Relaxed surfaces of Nb6S7As2 (P-62m)

Miller indices refer to the conventional cell with roughly a = 5.9 Å, c = 9.3 Å. A slab's termination, or an adsorbate's site, needn't be the most stable one. Unless it was free, the lattice is the bulk crystal's, which may come from another functional.

A (0001) slab (4 As, 12 Nb and 14 S atoms), relaxed in r2SCAN:
30
Lattice="5.7953 0 0 -2.8976 5.0189 0 0 0 31.0249" pbc="T T F"
As 0 0 7.412
S 2.898 1.673 7.602
S 0 3.346 7.602
Nb 1.936 0 9.132
Nb -0.968 1.676 9.132
Nb 1.93 3.343 9.132
S 0 0 10.817
S 2.898 1.673 10.8
S 0 3.346 10.8
Nb 1.947 0 12.462
Nb -0.974 1.686 12.462
Nb 1.924 3.332 12.462
S 2.898 1.673 13.968
S 0 3.346 13.968
As 0 0 14.199
As 0 0 16.826
S 2.898 1.673 17.057
S 0 3.346 17.057
Nb 1.947 0 18.563
Nb -0.974 1.686 18.563
Nb 1.924 3.332 18.563
S 0 0 20.208
S 2.898 1.673 20.224
S 0 3.346 20.224
Nb 1.936 0 21.893
Nb -0.968 1.676 21.893
Nb 1.93 3.343 21.893
S 2.898 1.673 23.423
S 0 3.346 23.423
As 0 0 23.613
